Relaxed surfaces of HfZrO4 (P2/c)

Miller indices refer to the conventional cell with roughly a = 4.9 Å, b = 5.9 Å, c = 5.3 Å, beta = 90.2°. A slab's termination, or an adsorbate's site, needn't be the most stable one. Unless it was free, the lattice is the bulk crystal's, which may come from another functional.

A (111) slab (8 Hf, 32 O and 8 Zr atoms), relaxed in r2SCAN:
48
Lattice="7.2331 0 0 3.4175 6.7574 0 0 0 26.5885" pbc="T T F"
O 3.674 6.26 7.575
O 5.844 4.026 7.939
O 8.095 6.046 7.869
O 2.531 3.57 8.42
Zr 6.079 0.539 8.536
Hf 7.709 4.226 8.559
O 7.667 2.047 8.689
Zr 4.23 4.797 8.757
Hf 2.372 1.565 9.106
O 4.416 1.687 9.433
O 5.601 6.371 9.647
O 9.977 6.105 10.046
O 7.506 4.381 10.533
O 4.669 4.163 10.838
O 2.307 2.132 11.007
Hf 4.394 2.289 11.484
Zr 6.024 5.68 11.537
O 6.366 1.74 11.628
O 4.253 0.141 11.884
Zr 7.913 3.006 12.043
Hf 9.659 6.355 12.015
O 4.454 6.538 12.514
O 9.409 4.462 12.689
O 6.562 4.277 13.058
O 4.088 2.48 13.531
O 1.241 2.295 13.9
O 6.197 0.219 14.074
Zr 2.737 3.751 14.546
Hf 0.992 0.402 14.574
O 6.398 6.617 14.705
O 4.284 5.017 14.96
Zr 4.627 1.077 15.052
Hf 6.256 4.468 15.105
O 8.344 4.625 15.582
O 5.982 2.595 15.75
O 3.144 2.377 16.056
O 0.674 0.652 16.543
O 5.049 0.386 16.942
O 6.235 5.07 17.155
Hf 8.278 5.193 17.483
Zr 6.421 1.96 17.831
O 2.984 4.711 17.899
Hf 2.942 2.532 18.03
Zr 4.572 6.218 18.052
O 8.12 3.187 18.169
O 4.806 2.732 18.65
O 2.556 0.712 18.72
O 6.976 0.498 19.014

A (11-1) slab (8 Hf, 32 O and 8 Zr atoms), relaxed in r2SCAN:
48
Lattice="7.1622 0 0 -3.3801 6.7762 0 0 0 26.6226" pbc="T T F"
O -0.51 4.96 7.601
O 2.323 4.742 7.841
O 4.568 2.684 7.934
O 0.641 2.219 8.42
Zr 2.708 2.926 8.552
Hf 0.919 5.971 8.555
O 2.774 0.698 8.697
Hf -1.002 3.466 8.775
Zr 0.835 0.155 9.058
O 5.942 0.296 9.44
O -2.39 4.979 9.671
O 0.477 4.748 10.028
O 2.888 3.011 10.567
O 5.741 2.8 10.817
O 0.918 0.744 10.988
Zr 5.99 0.921 11.504
O 4.012 0.341 11.636
Hf 4.365 4.274 11.551
O 2.774 5.522 11.9
Hf 2.492 1.615 12.038
Zr 0.788 4.939 12.025
O -1.249 5.13 12.533
O 1.006 3.034 12.723
O 3.863 2.868 13.041
O 6.277 1.064 13.581
O 1.972 0.897 13.9
O 0.847 5.578 14.09
Hf 0.487 2.317 14.584
Zr -1.19 5.768 14.598
O 3.986 5.186 14.723
O -1.034 3.59 14.986
Zr 4.15 3.01 15.118
Hf 2.395 6.434 15.071
O 2.06 3.187 15.635
O 4.399 1.132 15.805
O 0.091 0.92 16.055
O -0.878 5.959 16.595
O 1.988 5.728 16.951
O 4.198 3.635 17.183
Zr 2.143 3.776 17.565
Hf 3.981 0.465 17.848
O 0.204 3.233 17.926
Zr 0.27 1.005 18.071
Hf -1.321 4.736 18.068
O 2.337 1.712 18.203
O 5.572 1.247 18.688
O -2.725 5.965 18.782
O 0.108 5.748 19.021

A (010) slab (4 Hf, 16 O and 4 Zr atoms), relaxed in r2SCAN:
24
Lattice="4.9461 0 0 -0.0515 5.2288 0 0 0 25.2596" pbc="T T F"
O 3.664 2.765 7.541
O 1.204 5.079 7.541
Zr 2.46 1.307 8.227
Hf -0.039 3.922 8.626
O 3.81 0.289 9.25
O 1.11 2.326 9.25
O 3.777 2.936 10.341
O 1.092 4.908 10.341
Hf -0.013 1.307 10.869
Zr 2.434 3.922 11.527
O 3.599 0.38 12.062
O 1.321 2.234 12.062
O 3.573 2.995 13.197
O 1.296 4.848 13.197
Zr 2.46 1.307 13.732
Hf -0.039 3.922 14.39
O 3.803 0.321 14.919
O 1.118 2.293 14.919
O 3.785 2.903 16.01
O 1.084 4.94 16.01
Hf -0.013 1.307 16.634
Zr 2.434 3.922 17.032
O 3.69 0.15 17.718
O 1.23 2.464 17.718

A (12-1) slab (10 Hf, 40 O and 10 Zr atoms), relaxed in r2SCAN:
60
Lattice="7.1622 0 0 0.402 9.2214 0 0 0 26.86" pbc="T T F"
O 4.988 7.698 7.56
O 1.421 7.579 7.834
O 6.701 0.785 8.012
Zr 3.263 8.162 8.396
O 2.636 1.01 8.47
Hf 6.753 8.112 8.506
Hf 0.74 1.519 9.382
Zr 4.194 1.895 9.845
O 5.015 9.078 9.843
O 4.221 4.091 9.891
O 0.981 4.56 9.867
O 6.266 2.58 9.987
O 6.176 6.696 10.076
O 3.192 6.963 10.092
O 0.869 8.956 10.194
Zr 6.216 4.673 10.506
O 2.363 2.174 10.673
Hf 2.647 5.068 10.798
Hf 4.784 7.739 11.382
O 4.576 1.76 11.931
O 4.483 5.81 12.082
Zr 1.257 8.28 12.108
O 1.417 6.234 12.154
O 3.231 8.87 12.246
O 6.629 4.06 12.385
O 0.677 1.194 12.521
O 2.497 3.948 12.604
O 6.335 8.245 12.592
Zr 2.652 1.88 12.76
Hf 6.188 2.169 13.138
Hf 0.975 4.962 13.722
Zr 4.511 5.25 14.1
O 4.665 3.183 14.256
O 6.486 5.937 14.339
O 1.229 8.108 14.268
O 0.533 3.07 14.475
O 4.334 7.483 14.614
O 5.746 0.897 14.706
O 2.679 1.321 14.778
Zr 6.308 8.072 14.752
O 2.586 5.371 14.929
Hf 2.78 8.613 15.478
Hf 4.515 2.063 16.062
O 4.799 4.957 16.187
Zr 0.946 2.457 16.354
O 6.695 7.397 16.666
O 3.97 0.167 16.768
O 0.986 0.435 16.784
O 0.897 4.551 16.873
O 6.181 2.571 16.993
O 2.941 3.04 16.969
Zr 2.969 5.236 17.015
O 2.549 7.274 17.017
Hf 6.422 5.612 17.478
O 4.526 6.121 18.39
Hf 0.811 8.24 18.353
Zr 4.301 8.19 18.464
O 0.462 6.346 18.848
O 6.143 8.773 19.026
O 2.577 8.654 19.3

A (110) slab (6 Hf, 24 O and 6 Zr atoms), relaxed in r2SCAN:
36
Lattice="5.2291 0 0 0.0487 7.5723 0 0 0 24.9747" pbc="T T F"
O 0.289 3.55 7.591
O 2.412 7.27 7.589
O 4.875 0.599 8.176
O 3.018 4.361 8.19
Zr 3.9 6.215 8.242
Hf 4.062 2.462 8.278
O 2.232 2.052 9.18
O 0.495 5.837 9.218
Zr 1.354 0.208 9.29
Hf 1.327 3.99 9.277
O 4.862 2.884 10.027
O 3.112 6.673 10.027
O 0.408 0.253 11.231
O 2.225 4.032 11.216
Zr 3.907 2.999 11.899
Hf 4.01 6.807 11.893
O 3.013 1.175 12.031
O 4.846 4.971 12.028
O 0.432 2.601 12.947
O 2.264 6.397 12.944
Hf 1.268 0.765 13.082
Zr 1.371 4.573 13.075
O 4.87 7.32 13.744
O 3.053 3.54 13.759
O 2.165 0.9 14.947
O 0.416 4.688 14.947
Hf 3.951 3.582 15.697
Zr 3.924 7.365 15.685
O 4.783 1.735 15.757
O 3.046 5.52 15.795
Zr 1.378 1.358 16.732
Hf 1.216 5.11 16.697
O 2.26 3.212 16.785
O 0.403 6.973 16.799
O 2.866 0.302 17.386
O 4.989 4.022 17.384

A (21-1) slab (10 Hf, 40 O and 10 Zr atoms), relaxed in r2SCAN:
60
Lattice="7.7602 0 0 0.7461 9.1444 0 0 0 25.1577" pbc="T T F"
O 6.127 1.816 7.48
O 6.65 6.971 7.528
Hf 6.581 9.087 8.006
O 1.299 4.379 8.205
O 4.275 4.084 8.287
O 4.62 8.314 8.34
Zr 8.191 6.092 8.569
Zr 4.918 6.183 8.739
O 8.356 8.604 8.8
Hf 5.853 2.968 9.13
O 6.531 4.965 9.114
Hf 2.647 3.673 9.501
O 3.02 5.903 9.608
O 5.377 0.908 9.699
O 2.297 1.571 9.702
Zr 3.571 0.058 10.236
O 7.463 2.527 10.382
Zr 0.341 0.587 10.486
O 0.541 6.443 10.477
O 5.343 7.136 10.501
O 4.446 3.314 10.719
O 2.609 8.324 11.045
O 1.855 4.225 11.357
Hf 2.378 6.329 11.544
O 7.505 8.754 11.686
Hf 6.814 6.691 11.852
O 4.01 0.613 12.179
O 6.511 4.741 12.154
O 1.02 1.431 12.434
Zr 0.28 3.376 12.447
Zr 4.638 3.728 12.711
O 3.897 5.673 12.724
O 6.167 2.363 13.004
O 0.907 6.492 12.979
Hf 5.864 0.414 13.305
O 5.919 7.495 13.471
Hf 2.539 0.776 13.614
O 3.062 2.879 13.8
O 3.054 7.925 14.113
O 0.471 3.79 14.438
O 4.376 0.662 14.681
Zr 4.576 6.518 14.672
O 8.081 9.113 14.657
O 5.215 4.577 14.776
Zr 1.346 7.046 14.922
O 1.897 1.202 15.549
O 2.621 5.533 15.455
O 7.3 6.196 15.459
Hf 2.27 3.432 15.657
O 6.147 2.139 16.043
Hf 6.824 4.136 16.027
Zr 7.759 0.922 16.418
O 5.068 7.645 16.358
Zr 4.487 1.013 16.588
O 1.043 7.935 16.817
O 0.642 3.021 16.871
O 3.618 2.726 16.953
Hf 6.843 7.162 17.151
O 6.027 0.133 17.63
O 6.55 5.288 17.677

A (031) slab (12 Hf, 48 O and 12 Zr atoms), relaxed in r2SCAN:
72
Lattice="4.9461 0 0 -0.1546 16.7016 0 0 0 26.7115" pbc="T T F"
O 1.54 0.595 7.747
O 0.848 14.088 8.104
O 3.684 3.356 8.536
O 0.951 11.197 8.46
Hf 0.272 15.88 8.573
O 1.636 8.166 8.784
Zr 2.587 1.803 8.964
O 1.214 5.299 9.265
Zr 2.206 9.965 9.332
O 3.976 0.445 9.418
Hf 0.087 12.725 9.38
O 3.78 14.449 9.623
Hf 4.829 4.098 10.003
Zr 2.176 6.806 10.127
O 3.479 11.499 10.129
O 1.067 2.364 10.152
O 1.152 16.218 10.335
O 3.531 8.557 10.452
O 3.696 5.54 10.95
O 1.298 13.142 10.892
O 1.25 10.209 11.113
Zr 2.533 14.825 11.113
O 3.616 2.504 11.179
Hf 4.933 0.921 11.301
O 0.953 7.22 11.664
Hf 4.762 8.943 11.928
O 0.903 4.318 11.965
Zr 2.449 11.706 12.075
O 3.516 16.305 12.134
O 3.565 13.438 12.368
Zr 2.328 3.08 12.706
O 1.302 1.259 12.774
Hf 4.74 5.798 12.847
O 3.745 10.431 12.918
O 1.325 15.111 13.023
O 3.684 7.562 13.159
O 1.056 12.082 13.553
O 3.415 4.533 13.688
O 0.995 9.213 13.794
O 3.593 1.683 13.938
Hf 0 13.846 13.865
Zr 2.411 16.564 14.005
O 1.175 6.206 14.344
O 1.224 3.339 14.577
Zr 2.291 7.938 14.637
O 3.837 15.326 14.747
Hf -0.022 10.701 14.783
O 3.787 12.424 15.048
Hf 4.908 2.021 15.411
O 1.278 0.439 15.533
Zr 2.207 4.819 15.598
O 3.49 9.435 15.598
O 3.442 6.502 15.819
O 1.044 14.104 15.762
O 1.209 11.088 16.259
O 3.588 3.426 16.377
O 3.828 0.578 16.56
O 1.261 8.145 16.582
Zr 2.564 12.838 16.584
Hf -0.089 15.546 16.708
O 0.96 5.195 17.089
O 0.918 2.498 17.294
Hf 4.653 6.919 17.331
Zr 2.534 9.679 17.38
O 3.526 14.345 17.447
Zr 2.308 1.14 17.748
O 3.104 11.478 17.928
Hf 4.468 3.764 18.138
O 1.056 16.288 18.176
O 3.789 8.447 18.251
O 3.892 5.556 18.608
O 3.355 2.347 18.964

A (211) slab (10 Hf, 40 O and 10 Zr atoms), relaxed in r2SCAN:
60
Lattice="7.7602 0 0 -0.6804 9.205 0 0 0 25.1069" pbc="T T F"
O 5.784 0.081 7.457
O 5.561 4.131 7.542
Zr 5.487 1.977 7.969
O 0.217 6.696 8.215
O 3.509 2.809 8.33
O 3.231 6.983 8.285
Hf 7.07 5.011 8.596
O 7.253 2.432 8.8
Hf 3.835 4.89 8.756
Zr 4.811 8.143 9.118
O 5.459 6.083 9.186
Zr 1.578 7.437 9.494
O 4.951 0.98 9.639
O 1.974 5.186 9.614
O 1.934 0.396 9.699
Hf 3.235 1.901 10.21
O 6.428 8.618 10.362
Hf 0.052 1.338 10.472
O 4.232 3.918 10.503
O 7.269 4.605 10.469
O 3.383 7.789 10.733
O 1.53 2.727 11.057
O 0.769 6.875 11.351
O 6.426 2.311 11.626
Zr 1.348 4.748 11.562
Zr 5.743 4.422 11.832
O 3.699 1.363 12.128
O 5.49 6.39 12.135
O 0.667 0.484 12.399
Hf 6.992 7.766 12.406
O 2.889 5.463 12.707
Hf 3.644 7.385 12.701
O -0.143 4.584 12.979
O 5.146 8.762 12.972
Zr 5.574 1.525 13.275
Zr 2.209 1.198 13.545
O 4.89 3.635 13.481
O 2.107 8.277 13.756
O 2.026 3.219 14.05
O -0.508 7.362 14.374
O 4.047 1.342 14.637
O 7.085 2.028 14.604
Hf 3.505 4.609 14.635
O 4.208 6.534 14.745
Hf 0.321 4.045 14.896
O 1.622 5.55 15.408
O 1.582 0.76 15.493
O 6.366 4.967 15.467
Zr 1.298 7.714 15.613
O 5.177 9.069 15.921
Zr 5.826 7.008 15.989
O 4.063 3.514 16.307
Hf 7.482 1.056 16.35
Hf 4.247 0.935 16.511
O 0.048 3.138 16.777
O -0.355 8.169 16.822
O 2.658 8.455 16.892
Zr 5.83 3.97 17.138
O 5.756 1.816 17.565
O 5.532 5.865 17.65

A (120) slab (16 Hf, 64 O and 16 Zr atoms), relaxed in r2SCAN:
96
Lattice="5.2291 0 0 0.0975 11.4335 0 0 0 34.9232" pbc="T T F"
O 2.469 9.924 7.609
O 1.982 1.426 7.793
Zr 3.376 0.108 8.051
O 4.538 2.189 8.608
O 5.108 8.033 8.644
O 5.296 11.07 8.919
Hf 1.196 9.389 9.055
O 5.223 5.327 9.323
Hf 3.859 3.897 9.407
Zr 0.985 1.472 9.531
O 2.788 5.655 9.933
O 2.717 11.393 9.925
O 2.034 3.172 10.022
Zr 4.177 7.215 10.2
O 2.513 8.509 10.282
Hf 1.234 4.906 10.964
O 5.205 9.251 11.045
O 4.76 3.539 11.129
O 0.299 0.746 11.422
O 0.467 6.683 11.509
Hf 4.031 10.902 11.525
Zr 1.521 8.363 12.28
O 2.991 1.259 12.433
O 3.166 7.17 12.364
O 2.383 10.196 12.565
O 2.201 4.229 12.678
Zr 3.888 2.999 12.943
Hf 1.28 0.523 13.328
O 4.923 10.736 13.495
O 4.85 4.847 13.697
O 0.404 2.297 13.824
O 0.451 7.861 13.971
Hf 4.005 6.651 14.108
Zr 1.317 4.148 14.66
O 3.007 2.915 14.86
O 3.031 8.425 14.913
O 2.284 5.91 15.043
O 2.258 11.399 15.101
Zr 3.972 10.217 15.25
Hf 1.361 7.693 15.924
O 4.778 0.566 16.149
O 4.912 6.484 16.084
O 0.427 9.468 16.262
O 0.383 3.555 16.398
Hf 3.924 2.351 16.592
Zr 1.363 11.261 17.099
O 3.047 10.049 17.265
O 3.015 4.14 17.435
O 2.214 1.611 17.488
O 2.28 7.136 17.658
Zr 3.963 5.924 17.824
Hf 1.305 3.4 18.332
O 4.846 2.196 18.525
O 4.9 7.717 18.661
O 0.451 5.186 18.775
O 0.414 10.7 18.839
Hf 3.966 9.492 18.999
Zr 1.354 6.967 19.673
O 3.069 5.786 19.822
O 3.043 11.275 19.88
O 2.296 8.759 20.01
O 2.222 2.836 20.063
Zr 3.912 1.603 20.263
Hf 1.322 10.534 20.815
O 4.876 9.324 20.952
O 4.825 3.454 21.099
O 0.379 0.904 21.226
O 0.404 6.449 21.428
Hf 3.949 5.228 21.596
Zr 1.341 2.752 21.98
O 3.028 1.522 22.245
O 2.944 6.989 22.358
O 2.238 4.493 22.49
Zr 3.805 8.822 22.643
O 2.161 10.015 22.559
Hf 1.295 6.283 23.398
O 4.859 10.502 23.414
O 4.93 5.006 23.501
O 0.469 2.212 23.794
O 0.121 7.934 23.878
Hf 3.995 0.845 23.959
O 2.813 8.676 24.641
Zr 1.15 9.969 24.723
O 3.195 2.579 24.901
O 2.441 0.096 24.99
O 2.609 5.792 24.998
Zr 4.244 4.279 25.392
Hf 1.37 1.854 25.517
O 0.006 0.425 25.6
Hf 4.13 7.796 25.868
O 5.259 6.115 26.004
O 0.691 3.562 26.316
O 0.218 9.152 26.279
Zr 1.854 5.643 26.872
O 3.247 4.326 27.13
O 2.857 7.26 27.314
